Relaxed point defects in AgAlCdTe3 (Cc)

Each is one defect in a periodic cell, named by the atoms that it adds and removes. Nearby atoms may have rearranged, and its site needn't be the most stable one. Unless it was free, the lattice is the bulk crystal's, which may come from another functional.

Ag in place of one Al atom (Ag9Al7Cd8Te24, charge -2), relaxed in r2SCAN:
48
Lattice="-6.3192 6.8331 7.2286 -6.3192 -6.8331 7.2286 9.1207 6.8331 7.4791" pbc="T T T"
Ag -1.308 -1.172 3.642
Te -2.635 1.085 4.536
Te 1.376 3.264 4.499
Ag -6.221 -1.058 7.261
Ag -2.469 1.148 7.328
Cd 1.362 3.408 7.313
Al -2.437 5.741 7.323
Cd -2.463 -3.341 7.363
Al 5.363 5.747 7.489
Te -3.674 3.553 8.076
Te 4.057 3.582 8.177
Te 0.011 5.708 8.157
Te -3.681 -1.093 8.251
Te 7.802 5.713 8.337
Te 0.184 1.013 8.378
Cd -7.682 -3.466 10.782
Al -7.537 1.158 10.9
Cd -3.728 3.415 10.904
Ag 0.137 5.683 10.931
Ag -3.682 -1.191 10.969
Cd 3.984 3.527 11.02
Al -3.635 7.946 10.987
Al 0.284 1.115 11.07
Al 4.061 7.864 11.076
Te -5.067 1.11 11.75
Te -8.785 3.292 11.762
Te -1.023 3.277 11.788
Te -1.188 7.957 11.835
Te -8.831 -1.007 11.874
Te 2.734 1.14 11.89
Te 2.856 10.083 11.893
Te -1.056 -0.997 12.034
Te -4.965 5.821 11.951
Te 2.717 5.834 11.955
Ag -4.974 1.131 14.514
Ag -1.106 8.017 14.639
Ag 2.742 1.172 14.689
Cd -1.024 3.337 14.652
Al -4.81 5.728 14.651
Cd 2.693 10.148 14.754
Te -6.038 3.538 15.397
Te -10.052 1.031 15.524
Te 1.578 3.491 15.523
Te -2.368 5.69 15.46
Te -2.36 0.996 15.605
Te 1.433 7.885 15.78
Cd -6.145 3.437 18.227
Ag -2.339 5.65 18.253

Ag in place of one Al atom (Ag9Al7Cd8Te24, charge -1, atomic moments summing to 0.7 μB), relaxed in r2SCAN:
48
Lattice="-6.3192 6.8331 7.2286 -6.3192 -6.8331 7.2286 9.1207 6.8331 7.4791" pbc="T T T"
Ag -1.305 -1.175 3.622
Te 1.396 3.283 4.465
Te -2.62 1.065 4.555
Ag -6.249 -1.073 7.26
Ag -2.454 1.162 7.332
Cd 1.369 3.429 7.3
Al -2.432 5.746 7.337
Cd -2.462 -3.37 7.375
Al 5.346 5.742 7.488
Te -3.675 3.557 8.08
Te -3.705 -1.074 8.211
Te 4.053 3.574 8.183
Te 0.026 5.723 8.166
Te 7.789 5.721 8.328
Te 0.194 1.024 8.36
Cd -7.679 -3.451 10.817
Al -7.551 1.149 10.913
Cd -3.72 3.433 10.909
Ag 0.14 5.681 10.939
Ag -3.685 -1.165 10.964
Cd 3.991 3.497 11.023
Al -3.621 7.939 10.984
Al 0.282 1.122 11.061
Al 4.055 7.869 11.108
Te -5.06 1.109 11.735
Te -8.776 3.306 11.768
Te -1.021 3.281 11.791
Te -1.178 7.954 11.837
Te -8.836 -1.008 11.887
Te 2.729 1.126 11.891
Te -4.97 5.829 11.942
Te 2.86 10.087 11.903
Te -1.053 -1.005 12.008
Te 2.72 5.808 11.966
Ag -4.953 1.129 14.505
Al -4.806 5.73 14.64
Ag -1.109 8.014 14.636
Ag 2.732 1.176 14.676
Cd -1.039 3.341 14.652
Cd 2.687 10.151 14.76
Te -6.039 3.536 15.378
Te -10.065 1.027 15.525
Te 1.559 3.474 15.549
Te -2.368 5.692 15.461
Te -2.36 0.992 15.631
Te 1.427 7.884 15.79
Cd -6.134 3.421 18.212
Ag -2.336 5.647 18.247

Cd in place of one Te atom (Ag8Al8Cd9Te23, charge +2), relaxed in r2SCAN:
48
Lattice="-6.3192 6.8331 7.2286 -6.3192 -6.8331 7.2286 9.1207 6.8331 7.4791" pbc="T T T"
Ag -1.246 -1.186 3.613
Cd -1.321 3.381 3.62
Te 1.419 3.234 4.421
Te -2.591 1.038 4.52
Ag -2.347 1.424 7.209
Al -6.324 -1.005 7.263
Cd 1.352 3.368 7.274
Al -2.397 5.668 7.327
Al 5.327 5.732 7.51
Te -3.759 3.563 8.138
Te 0.065 5.699 8.136
Te 4.032 3.558 8.213
Te 7.771 5.736 8.338
Te -3.806 7.748 8.279
Te 0.116 0.961 8.358
Cd -4.226 -0.174 8.738
Al -7.549 1.055 10.861
Ag 0.178 5.622 10.914
Cd 3.96 3.41 11.035
Cd -3.649 3.519 10.965
Al -3.562 7.909 10.961
Cd 0.193 10.216 11.012
Al 0.271 1.101 11.055
Al 4.087 7.922 11.113
Ag -3.632 -1.222 11.376
Te -5.025 1.112 11.615
Te -8.738 3.266 11.65
Te -0.982 3.269 11.802
Te -1.126 7.898 11.784
Te -8.834 -1.052 11.871
Te 2.707 1.086 11.89
Te -4.969 5.848 11.924
Te 2.876 10.112 11.869
Te -0.997 -1.043 12.026
Te 2.775 5.813 12.076
Cd -8.389 2.751 14.343
Ag -4.95 1.131 14.476
Ag -1.243 8.015 14.528
Ag 2.68 1.192 14.642
Cd -1.072 3.392 14.628
Al -4.803 5.748 14.586
Cd 2.661 10.229 14.671
Te -5.997 3.553 15.402
Te 1.653 3.603 15.518
Te -2.384 5.712 15.479
Te -2.34 1.01 15.643
Te 1.36 7.868 15.674
Ag -2.315 5.656 18.246

Cd in place of one Te atom (Ag8Al8Cd9Te23, charge -2), relaxed in r2SCAN:
48
Lattice="-6.3192 6.8331 7.2286 -6.3192 -6.8331 7.2286 9.1207 6.8331 7.4791" pbc="T T T"
Ag -1.12 -1.178 3.502
Te -2.494 1.104 4.373
Te 1.487 3.303 4.662
Ag -6.022 -5.377 6.946
Cd -3.714 -3.817 7.067
Ag -2.384 1.016 7.137
Al -6.236 -0.988 7.31
Cd -6.259 3.423 7.26
Al -2.558 5.673 7.322
Cd 1.389 3.524 7.444
Al 5.509 5.859 7.457
Te -3.79 -1.143 8.088
Te -3.571 3.32 8.084
Te 4.178 3.72 8.216
Te -0.046 5.735 8.249
Te 8.039 5.932 8.193
Te 0.171 1.013 8.323
Cd -3.826 7.518 8.529
Cd -7.426 -3.4 10.79
Ag -3.737 -1.177 10.882
Cd -3.75 3.451 10.913
Cd 0.13 10.193 10.939
Al -7.463 1.093 10.973
Al 0.244 1.122 10.989
Cd 4.135 3.511 11.025
Ag 0.115 5.754 11.026
Al -3.601 7.923 11.041
Al 4.151 7.958 11.1
Te 2.732 1.157 11.698
Te -8.636 3.326 11.694
Te -8.744 -1.096 11.796
Te -5.008 1.103 11.839
Te -1.008 3.29 11.782
Te 2.845 10.098 11.884
Te -1.039 -0.985 12.005
Te -1.159 7.975 12.049
Te -4.939 5.78 12.093
Te 2.791 5.864 12.072
Ag -5.123 1.245 14.648
Cd -1.105 3.412 14.61
Al -4.948 5.563 14.744
Ag -1.159 8.024 14.816
Te -6.458 3.556 15.402
Te 1.599 3.632 15.434
Te -2.456 5.665 15.514
Te -2.341 1.024 15.633
Te 1.516 7.912 15.761
Ag -2.245 5.625 18.289

Cd in place of one Te atom (Ag8Al8Cd9Te23, charge -4), relaxed in r2SCAN:
48
Lattice="-6.3192 6.8331 7.2286 -6.3192 -6.8331 7.2286 9.1207 6.8331 7.4791" pbc="T T T"
Ag -1.297 -1.21 3.597
Te -2.631 1.258 4.29
Te 1.489 3.249 4.429
Cd -3.784 3.317 6.195
Al -6.116 -0.856 7.228
Ag -6.105 -5.664 7.261
Cd 1.412 3.455 7.3
Al 5.271 5.82 7.417
Cd -3.123 -3.548 7.561
Te -3.619 -0.703 7.936
Ag -2.515 1.907 8.247
Te 4.123 3.57 8.167
Cd -5.717 3.759 8.246
Te -0.03 5.62 8.152
Al -2.687 4.584 8.293
Te 7.673 5.878 8.272
Te -3.596 7.344 8.324
Te 0.252 1.022 8.411
Cd -3.848 3.259 10.358
Cd -7.532 -3.212 10.691
Ag -3.792 -1.128 10.708
Al -7.52 1.084 10.761
Ag 0.15 5.578 10.906
Al -3.68 7.805 10.919
Al 4.033 8.017 10.918
Cd 4.089 3.441 11.021
Al 0.332 1.13 11.097
Te -8.764 -0.955 11.785
Te -5.1 1.104 11.778
Te -8.729 3.234 11.769
Te -1.047 3.213 11.831
Te -1.204 7.887 11.805
Te -1.106 -0.993 11.943
Te 2.792 1.083 11.906
Te 2.769 10.072 11.887
Te -4.996 5.753 12.009
Te 2.807 5.866 11.982
Ag -5.244 1.205 14.571
Cd -0.897 3.41 14.618
Ag -1.069 7.944 14.596
Al -4.862 5.672 14.659
Te -6.366 3.631 15.336
Te 1.861 3.661 15.354
Te -2.486 1.097 15.489
Te -2.374 5.652 15.453
Te 1.56 8.014 15.562
Cd -6.227 3.388 18.128
Ag -2.232 5.565 18.245

Cd in place of one Te atom (Ag8Al8Cd9Te23, charge +1, atomic moments summing to 0.4 μB), relaxed in r2SCAN:
48
Lattice="-6.3192 6.8331 7.2286 -6.3192 -6.8331 7.2286 9.1207 6.8331 7.4791" pbc="T T T"
Ag -1.249 -1.162 3.623
Cd -1.357 3.36 3.635
Te 1.418 3.315 4.384
Te -2.628 1.023 4.578
Cd 1.398 3.473 7.233
Al -6.228 -1.142 7.307
Ag -2.261 1.372 7.279
Al -2.427 5.699 7.329
Al 5.343 5.75 7.521
Te -3.731 3.558 8.082
Te 4.06 3.57 8.205
Te 0.027 5.73 8.157
Te 7.791 5.715 8.342
Te 0.237 1.056 8.354
Cd -3.823 -0.632 8.452
Al -7.535 1.063 10.867
Cd -3.708 3.456 10.894
Ag 0.11 5.639 10.931
Cd 3.927 3.465 11.03
Al -3.599 7.952 10.973
Al 0.279 1.119 11.057
Al 4.054 7.891 11.139
Cd 0.17 10.245 11.053
Ag -3.62 -1.124 11.213
Te -8.762 3.278 11.634
Te -5.069 1.134 11.715
Te -1.03 3.261 11.785
Te -1.166 7.93 11.811
Te -8.851 -1.038 11.874
Te 2.717 1.108 11.892
Te -4.957 5.848 11.916
Te 2.859 10.101 11.887
Te -1.008 -1.008 12.047
Te 2.692 5.809 12.071
Cd -8.419 2.845 14.343
Ag -5.017 1.194 14.521
Ag 2.678 1.185 14.648
Cd -1.13 3.347 14.609
Al -4.79 5.786 14.584
Ag -1.177 8.011 14.579
Cd 2.661 10.17 14.707
Te -6.037 3.631 15.445
Te -10.125 0.967 15.514
Te 1.546 3.536 15.528
Te -2.375 5.699 15.471
Te -2.381 0.989 15.668
Te 1.426 7.789 15.69
Ag -2.339 5.65 18.243

Cd in place of one Te atom (Ag8Al8Cd9Te23, charge -1, atomic moments summing to 0.5 μB), relaxed in r2SCAN:
48
Lattice="-6.3192 6.8331 7.2286 -6.3192 -6.8331 7.2286 9.1207 6.8331 7.4791" pbc="T T T"
Ag -1.175 -1.166 3.52
Te -2.509 1.118 4.401
Te 1.491 3.235 4.535
Ag -6.142 -5.325 7.049
Cd -3.812 -3.768 7.027
Ag -2.383 1.033 7.159
Cd -6.282 3.452 7.245
Al -6.253 -0.956 7.318
Cd 1.458 3.418 7.347
Al 5.491 5.855 7.446
Al -2.376 5.604 7.465
Te -3.803 -1.13 8.088
Te -3.581 3.345 8.097
Te 4.203 3.676 8.178
Te 0.125 5.698 8.214
Te 8.01 5.937 8.222
Te 0.18 1.013 8.329
Cd -3.844 7.528 8.438
Cd -7.512 -3.354 10.854
Ag -3.733 -1.19 10.88
Cd -3.728 3.392 10.924
Al -7.485 1.109 10.997
Al 0.259 1.124 11.009
Cd 4.117 3.498 10.988
Ag 0.159 5.7 10.984
Al -3.596 7.814 11.086
Al 4.139 7.955 11.112
Te -8.667 3.337 11.721
Te -5.022 1.076 11.829
Te 2.733 1.166 11.776
Te -1.005 3.29 11.791
Te -8.787 -1.035 11.931
Te -1.137 7.949 11.924
Te 2.836 10.105 11.879
Te -1.051 -0.982 11.995
Te -4.954 5.734 12.062
Te 2.793 5.854 12.078
Ag -5.051 1.284 14.632
Cd -1.135 3.422 14.615
Al -4.917 5.586 14.75
Ag -1.124 8.002 14.702
Te -6.428 3.57 15.358
Te 1.546 3.704 15.502
Te -2.437 5.706 15.528
Te -2.331 1.024 15.642
Te 1.504 7.94 15.772
Cd -6.176 3.408 18.126
Ag -2.257 5.643 18.31

Cd in place of one Te atom (Ag8Al8Cd9Te23, charge -3, atomic moments summing to 0.5 μB), relaxed in r2SCAN:
48
Lattice="-6.3192 6.8331 7.2286 -6.3192 -6.8331 7.2286 9.1207 6.8331 7.4791" pbc="T T T"
Ag -1.248 -1.205 3.652
Te -2.621 1.25 4.225
Te 1.463 3.277 4.473
Cd -3.729 3.192 6.107
Al -6.163 -0.857 7.22
Ag -6.172 -5.635 7.252
Cd 1.342 3.428 7.339
Al 5.245 5.774 7.426
Cd -2.802 -3.539 7.478
Te -3.658 -0.835 7.937
Te 4.071 3.548 8.19
Cd -5.639 3.987 8.187
Al -2.87 4.519 8.246
Te -0.224 5.535 8.153
Ag -2.567 1.822 8.258
Te 7.64 5.909 8.322
Te -3.644 7.522 8.331
Te 0.217 0.979 8.423
Cd -3.747 3.247 10.436
Cd -7.521 -3.179 10.671
Ag -3.792 -1.129 10.728
Al -7.504 1.098 10.764
Ag 0.148 5.602 10.893
Al -3.672 7.872 10.941
Al 4.026 7.998 10.891
Cd 4.05 3.436 11.044
Al 0.331 1.11 11.107
Te -8.762 -0.934 11.781
Te -5.084 1.121 11.771
Te -1.023 3.219 11.832
Te -8.736 3.254 11.751
Te -1.193 7.901 11.822
Te 2.788 1.063 11.914
Te 2.812 10.07 11.889
Te -1.111 -1.006 11.955
Te -4.944 5.755 11.989
Te 2.786 5.873 11.974
Ag -5.303 1.058 14.559
Cd -0.994 3.391 14.62
Al -4.825 5.691 14.644
Ag -0.978 7.993 14.616
Te 1.778 3.689 15.339
Te -6.223 3.573 15.363
Te -2.346 5.704 15.449
Te -2.533 1.04 15.47
Te 1.679 8.141 15.57
Cd -6.212 3.397 18.179
Ag -2.217 5.566 18.233

Cd in place of one Al atom (Ag8Al7Cd9Te24, charge -1), relaxed in r2SCAN:
48
Lattice="-6.3192 6.8331 7.2286 -6.3192 -6.8331 7.2286 9.1207 6.8331 7.4791" pbc="T T T"
Ag -1.289 -1.167 3.639
Te -2.616 1.09 4.519
Te 1.393 3.265 4.505
Cd -2.459 -3.409 7.332
Cd -6.211 -1.091 7.306
Ag -2.463 1.186 7.297
Cd 1.357 3.404 7.323
Al -2.419 5.74 7.332
Al 5.356 5.744 7.482
Te -3.669 3.561 8.086
Te -3.617 -1.1 8.248
Te 4.054 3.58 8.178
Te 0.026 5.713 8.164
Te 7.792 5.709 8.339
Te 0.169 1.012 8.375
Cd -7.653 -3.432 10.848
Al -7.517 1.145 10.934
Cd -3.732 3.428 10.913
Ag 0.102 5.675 10.935
Ag -3.7 -1.186 10.987
Cd 3.997 3.48 11.008
Al -3.632 7.938 10.993
Al 0.272 1.108 11.066
Al 4.081 7.895 11.076
Te -8.773 3.295 11.738
Te -5.054 1.113 11.761
Te -1.026 3.274 11.787
Te -1.183 7.959 11.826
Te -8.838 -1 11.878
Te 2.721 1.133 11.893
Te 2.721 5.826 11.92
Te 2.848 10.09 11.875
Te -1.069 -0.999 12.028
Te -4.968 5.824 11.953
Ag -4.971 1.144 14.529
Cd -1.083 3.358 14.628
Al -4.821 5.733 14.647
Ag -1.137 8.014 14.61
Ag 2.769 1.14 14.675
Cd 2.73 10.194 14.717
Te -6.056 3.545 15.392
Te -10.055 1.017 15.53
Te -2.378 5.702 15.47
Te -2.356 0.996 15.614
Te 1.537 3.425 15.556
Te 1.414 7.94 15.785
Cd -6.161 3.443 18.216
Ag -2.34 5.655 18.257

Al in place of one Te atom (Ag8Al9Cd8Te23, charge +3), relaxed in r2SCAN:
48
Lattice="-6.3192 6.8331 7.2286 -6.3192 -6.8331 7.2286 9.1207 6.8331 7.4791" pbc="T T T"
Ag -1.286 -1.155 3.629
Cd -1.295 3.34 3.647
Te 1.461 3.234 4.362
Te -2.605 1.043 4.617
Cd 1.398 3.313 7.223
Al -2.349 5.626 7.294
Ag -2.559 1.236 7.372
Al 5.312 5.726 7.481
Te 0.121 5.66 8.072
Te -3.783 3.548 8.178
Te 4.061 3.532 8.206
Te 0.072 0.957 8.328
Te -3.791 7.681 8.255
Te 7.743 5.762 8.352
Al -4.449 0.225 8.888
Al -7.617 1.045 10.888
Ag 0.21 5.609 10.856
Al -3.534 7.889 10.931
Al 0.263 1.083 11.023
Cd 3.956 3.385 11.032
Cd -3.598 3.609 11.016
Cd 0.181 10.218 10.976
Al 4.103 7.927 11.126
Ag -3.638 -1.212 11.151
Te -5.035 1.124 11.527
Te -8.744 3.273 11.661
Te -1.093 7.876 11.745
Te -0.946 3.274 11.799
Te 2.864 10.114 11.841
Te -8.853 -1.097 11.852
Te 2.693 1.07 11.877
Te -4.993 5.879 11.924
Te -1.033 -1.047 11.987
Te 2.801 5.807 12.086
Cd -8.382 2.711 14.348
Ag -4.907 1.125 14.535
Ag -1.199 8.02 14.485
Ag 2.692 1.173 14.625
Cd -1.05 3.409 14.624
Al -4.799 5.763 14.582
Cd 2.658 10.319 14.617
Al 2.752 5.818 14.733
Te -5.978 3.542 15.361
Te 1.695 3.587 15.539
Te -2.361 5.736 15.454
Te -2.302 1.02 15.65
Te 1.429 7.897 15.686
Ag -2.333 5.653 18.214

Al in place of one Te atom (Ag8Al9Cd8Te23, charge -1), relaxed in r2SCAN:
48
Lattice="-6.3192 6.8331 7.2286 -6.3192 -6.8331 7.2286 9.1207 6.8331 7.4791" pbc="T T T"
Ag -1.292 -0.947 3.842
Te 1.429 3.268 4.512
Te -2.677 1.341 4.77
Ag -6.357 -5.727 7.272
Al -6.281 -1.076 7.323
Cd 1.35 3.423 7.344
Cd -6.207 3.52 7.327
Al -2.306 5.638 7.341
Al 5.313 5.782 7.536
Ag -2.552 1.219 7.562
Al -3.67 3.523 7.643
Te -3.818 -1.213 8.14
Te 4.057 3.577 8.229
Te 0.162 5.807 8.17
Te -3.725 7.755 8.311
Te 0.211 0.986 8.382
Te 7.699 5.752 8.489
Cd -3.236 2.255 10.021
Cd -7.585 -3.283 10.868
Ag -3.788 -1.108 10.949
Al -7.473 1.152 10.855
Ag 0.091 5.652 10.943
Al -3.694 7.86 11.012
Al 0.33 1.107 11.093
Cd 4.004 3.465 11.063
Al 4.012 8.037 11.233
Te -1.069 3.229 11.725
Te -8.731 3.342 11.663
Te -8.813 -0.903 11.848
Te -5.069 1.196 11.842
Te -1.222 7.94 11.825
Te -4.903 5.674 11.857
Te 2.676 10.175 11.882
Te 2.759 1.11 11.959
Te -1.113 -0.961 12.05
Te 2.726 5.849 12.099
Cd -8.865 3.275 14.482
Al -4.832 5.732 14.512
Ag -4.876 1.302 14.643
Cd -1.096 3.425 14.557
Ag -1.139 8.002 14.602
Te -6.175 3.627 15.36
Te 1.593 3.543 15.507
Te -2.416 5.705 15.472
Te 1.495 7.885 15.672
Te -2.29 1.083 15.754
Cd -6.299 3.447 18.174
Ag -2.318 5.634 18.256

Al in place of one Te atom (Ag8Al9Cd8Te23, charge -3), loosely relaxed in r2SCAN:
48
Lattice="-6.3192 6.8331 7.2286 -6.3192 -6.8331 7.2286 9.1207 6.8331 7.4791" pbc="T T T"
Ag -1.215 -1.195 3.599
Te -2.512 1.141 4.424
Te 1.487 3.252 4.532
Ag -2.597 1.152 7.233
Al -6.176 -1.074 7.288
Cd 1.303 3.402 7.313
Cd -6.245 3.454 7.257
Al 5.294 5.676 7.46
Al -2.47 6.051 7.481
Te -3.727 -1.212 8.032
Te -3.561 3.578 8.065
Te 0.073 5.722 8.203
Te 0.074 0.99 8.329
Te 4.007 3.526 8.255
Te 7.731 5.734 8.267
Al -4.14 7.72 8.251
Al -3.563 7.92 10.674
Cd -7.477 -3.341 10.807
Ag -3.782 -1.181 10.813
Al -7.48 1.102 10.919
Cd -3.808 3.504 10.867
Al 0.21 1.103 11.014
Ag 0.14 5.713 10.978
Cd 4.093 3.405 11.105
Al 4.152 7.945 11.104
Te -8.679 3.272 11.739
Te -5.015 1.124 11.763
Te -1.058 3.286 11.771
Te -8.741 -1.021 11.871
Te 2.643 1.118 11.882
Te -1.177 7.966 11.892
Te 2.876 10.115 11.871
Te -1.122 -1.025 11.983
Te -4.933 5.872 12.004
Te 2.802 5.834 12.058
Ag -4.985 1.197 14.572
Cd -1.124 3.454 14.6
Al -4.852 5.706 14.648
Ag 2.777 1.205 14.672
Ag -1.049 8.017 14.657
Cd -9.001 2.874 14.763
Te -6.156 3.587 15.382
Te 1.569 3.618 15.444
Te -2.407 5.758 15.524
Te -2.315 1.014 15.635
Te 1.586 7.877 15.694
Cd -6.159 3.386 18.181
Ag -2.238 5.695 18.324

Al in place of one Te atom (Ag8Al9Cd8Te23, charge +2, atomic moments summing to 0.4 μB), relaxed in r2SCAN:
48
Lattice="-6.3192 6.8331 7.2286 -6.3192 -6.8331 7.2286 9.1207 6.8331 7.4791" pbc="T T T"
Ag -1.283 -1.129 3.618
Cd -1.364 3.33 3.646
Te 1.421 3.254 4.356
Te -2.624 1.027 4.661
Cd 1.386 3.404 7.218
Al -2.379 5.688 7.295
Al -6.312 -1.044 7.402
Ag -2.487 1.18 7.451
Al 5.33 5.743 7.499
Te -3.734 3.572 8.081
Te 0.083 5.717 8.108
Te 4.038 3.579 8.217
Te 0.159 1.009 8.317
Te 7.769 5.746 8.341
Al -4.196 -0.128 8.826
Al -7.605 1.065 10.821
Cd -3.64 3.551 10.899
Ag 0.202 5.617 10.903
Al -3.559 7.913 10.93
Al 0.285 1.109 11.016
Cd 3.939 3.449 11.049
Cd 0.2 10.21 10.976
Ag -3.589 -1.231 11.225
Al 4.083 7.892 11.158
Te -5.043 1.095 11.484
Te -8.741 3.287 11.638
Te -8.844 -1.055 11.846
Te -0.989 3.265 11.778
Te -1.125 7.899 11.757
Te 2.714 1.096 11.874
Te -4.974 5.858 11.899
Te 2.872 10.107 11.857
Te -0.979 -1.038 12.004
Te 2.766 5.807 12.164
Cd -8.376 2.763 14.325
Ag -4.925 1.135 14.43
Ag -1.257 8.042 14.501
Ag 2.685 1.187 14.625
Cd -1.093 3.377 14.61
Al -4.788 5.774 14.564
Cd 2.665 10.248 14.661
Te -5.97 3.556 15.359
Te -10.118 0.926 15.481
Te 1.601 3.552 15.547
Te -2.369 5.719 15.452
Te 1.346 7.884 15.648
Te -2.338 1.003 15.666
Ag -2.331 5.653 18.219

Al in place of one Te atom (Ag8Al9Cd8Te23, charge -2, atomic moments summing to 0.4 μB), loosely relaxed in r2SCAN:
48
Lattice="-6.3192 6.8331 7.2286 -6.3192 -6.8331 7.2286 9.1207 6.8331 7.4791" pbc="T T T"
Ag -1.193 -1.167 3.569
Te -2.523 1.133 4.408
Te 1.474 3.268 4.581
Ag -6.168 -5.565 7.138
Ag -2.458 1.137 7.193
Cd -6.282 3.407 7.234
Cd -2.946 -3.762 7.319
Al -6.204 -1.039 7.284
Cd 1.336 3.449 7.373
Al -2.529 5.855 7.394
Al 5.39 5.76 7.459
Te -3.761 -1.111 8.072
Te -3.594 3.48 8.073
Te 4.082 3.61 8.222
Te 0.002 5.726 8.207
Te 7.87 5.803 8.249
Al -3.894 7.731 8.341
Te 0.143 0.992 8.351
Cd -7.476 -3.36 10.826
Al -3.656 7.891 10.849
Ag -3.762 -1.182 10.86
Al -7.478 1.097 10.938
Cd -3.766 3.461 10.893
Cd 0.101 10.196 10.941
Al 0.245 1.102 11.029
Cd 4.079 3.462 11.048
Ag 0.119 5.728 10.98
Al 4.132 7.953 11.098
Te -8.684 3.305 11.669
Te -8.776 -1.041 11.843
Te -5.022 1.111 11.797
Te 2.708 1.133 11.833
Te -1.021 3.282 11.776
Te -1.22 7.949 11.918
Te 2.826 10.103 11.859
Te -1.09 -1.01 11.995
Te -4.959 5.803 12.037
Te 2.778 5.85 12.057
Ag -5.033 1.207 14.608
Cd -1.064 3.409 14.605
Al -4.886 5.631 14.692
Ag -1.12 8.009 14.683
Te -6.31 3.56 15.372
Te 1.642 3.598 15.46
Te -2.411 5.687 15.503
Te -2.333 1.021 15.629
Te 1.531 7.87 15.716
Ag -2.269 5.652 18.283

Al in place of one Ag atom (Ag7Al9Cd8Te24, charge +2), relaxed in r2SCAN:
48
Lattice="-6.3192 6.8331 7.2286 -6.3192 -6.8331 7.2286 9.1207 6.8331 7.4791" pbc="T T T"
Ag -1.23 -1.129 3.623
Cd -1.256 3.372 3.688
Te -2.589 1.085 4.523
Te 1.424 3.304 4.544
Cd -2.455 -3.368 7.177
Al -6.182 -1.107 7.243
Ag -2.448 1.156 7.309
Al -2.418 5.682 7.274
Cd 1.361 3.438 7.384
Al 5.298 5.789 7.472
Te -3.775 -1.125 8.149
Te -3.649 3.536 8.11
Te 4.107 3.571 8.232
Te -0.003 5.748 8.199
Te 7.845 5.803 8.286
Te 0.177 1.024 8.443
Ag -3.738 -1.161 10.925
Al -7.439 1.074 10.899
Cd -3.724 3.445 10.942
Ag 0.095 5.679 10.971
Al -3.699 7.942 11.037
Al 0.198 1.101 11.129
Cd 4.062 3.538 11.058
Al 4.095 7.941 11.138
Te -8.688 3.283 11.599
Te -8.813 -1.031 11.825
Te -5.015 1.117 11.778
Te -1.019 3.297 11.833
Te -1.232 7.949 11.789
Te 2.795 10.107 11.858
Te -1.116 -1.014 12.033
Te 2.741 1.137 12
Te -4.974 5.818 11.98
Te 2.719 5.836 12.062
Ag -5.004 1.168 14.546
Al 2.751 1.149 14.643
Cd -1.18 3.363 14.639
Ag -1.131 7.996 14.571
Al -4.834 5.734 14.684
Cd 2.828 10.145 14.661
Te -10.16 1.034 15.436
Te -6.122 3.557 15.388
Te 1.645 3.44 15.482
Te -2.379 5.725 15.535
Te -2.387 1.004 15.679
Te 1.506 7.781 15.686
Cd -6.225 3.428 18.2
Ag -2.322 5.64 18.307

Al in place of one Ag atom (Ag7Al9Cd8Te24, charge +1, atomic moments summing to 0.5 μB), relaxed in r2SCAN:
48
Lattice="-6.3192 6.8331 7.2286 -6.3192 -6.8331 7.2286 9.1207 6.8331 7.4791" pbc="T T T"
Ag -1.216 -1.132 3.584
Cd -1.241 3.393 3.667
Te -2.587 1.091 4.479
Te 1.454 3.263 4.531
Ag -2.542 1.146 7.25
Al -6.226 -1.122 7.267
Al -2.373 5.709 7.34
Cd 1.362 3.396 7.36
Al 5.294 5.773 7.463
Te -3.802 -1.149 8.138
Te -3.652 3.55 8.102
Te 0.055 5.716 8.208
Te 7.816 5.837 8.245
Te 0.074 1.006 8.323
Te 4.081 3.579 8.252
Te -3.689 7.832 8.372
Ag -3.75 -1.179 10.917
Al -7.448 1.081 10.932
Cd -3.737 3.455 10.932
Al 0.129 1.099 11.005
Ag 0.102 5.672 10.976
Cd 4.037 3.493 11.076
Al -3.55 7.925 11.088
Al 4.088 7.935 11.127
Te -8.697 3.291 11.633
Te -5.012 1.115 11.781
Te -1.042 3.293 11.817
Te -8.81 -1.025 11.874
Te 2.608 1.139 11.852
Te -1.114 7.953 11.923
Te 2.825 10.116 11.865
Te -1.133 -1.017 12.015
Te -4.951 5.835 11.968
Te 2.729 5.828 12.075
Ag -5.004 1.169 14.545
Al 2.852 1.186 14.537
Cd -8.791 3.399 14.46
Cd -1.2 3.385 14.631
Al -4.864 5.737 14.661
Ag -1.103 8.007 14.685
Cd 2.802 10.203 14.677
Te -6.122 3.555 15.399
Te 1.579 3.471 15.479
Te -2.419 5.732 15.536
Te -2.389 1.003 15.667
Te 1.535 7.812 15.721
Cd -6.2 3.439 18.217
Ag -2.319 5.673 18.318

Al in place of one Cd atom (Ag8Al9Cd7Te24, charge +1), relaxed in r2SCAN:
48
Lattice="-6.3192 6.8331 7.2286 -6.3192 -6.8331 7.2286 9.1207 6.8331 7.4791" pbc="T T T"
Ag -1.237 -1.198 3.586
Te -2.52 1.096 4.457
Te 1.441 3.268 4.507
Ag -2.552 1.185 7.24
Al -6.211 -1.094 7.252
Cd 1.341 3.379 7.331
Al -2.437 5.767 7.291
Al 5.334 5.688 7.473
Te -3.799 3.563 8.038
Te -3.784 -1.12 8.132
Te 4.051 3.538 8.224
Te -0.008 5.683 8.182
Te 0.082 1.005 8.361
Cd -7.564 -3.386 10.838
Ag -3.734 -1.179 10.91
Al -7.461 1.142 10.94
Cd -3.773 3.431 10.934
Cd 3.99 3.425 11.049
Ag 0.111 5.667 10.964
Al -3.601 7.928 11.005
Al 0.226 1.111 11.052
Al 4.14 7.901 11.154
Te -8.748 3.289 11.688
Te -8.832 -0.992 11.827
Te -5.028 1.098 11.797
Te -1.062 3.283 11.775
Te 2.663 1.122 11.926
Te -1.155 7.946 11.859
Te -1.12 -0.993 12.025
Te -4.958 5.83 11.958
Te 2.835 10.099 12.01
Te 2.743 5.82 12.056
Cd -8.768 3.394 14.523
Ag -4.954 1.121 14.588
Cd -1.125 3.407 14.603
Ag -1.068 7.998 14.639
Ag 2.754 1.167 14.708
Al -4.838 5.75 14.66
Al 2.803 10.222 14.663
Te -6.063 3.544 15.416
Te -10.067 1.021 15.533
Te 1.586 3.595 15.489
Te -2.389 5.729 15.529
Te 1.545 12.397 15.485
Te -2.302 0.991 15.68
Te 1.618 7.974 15.651
Cd -6.222 3.458 18.238
Ag -2.367 5.664 18.307
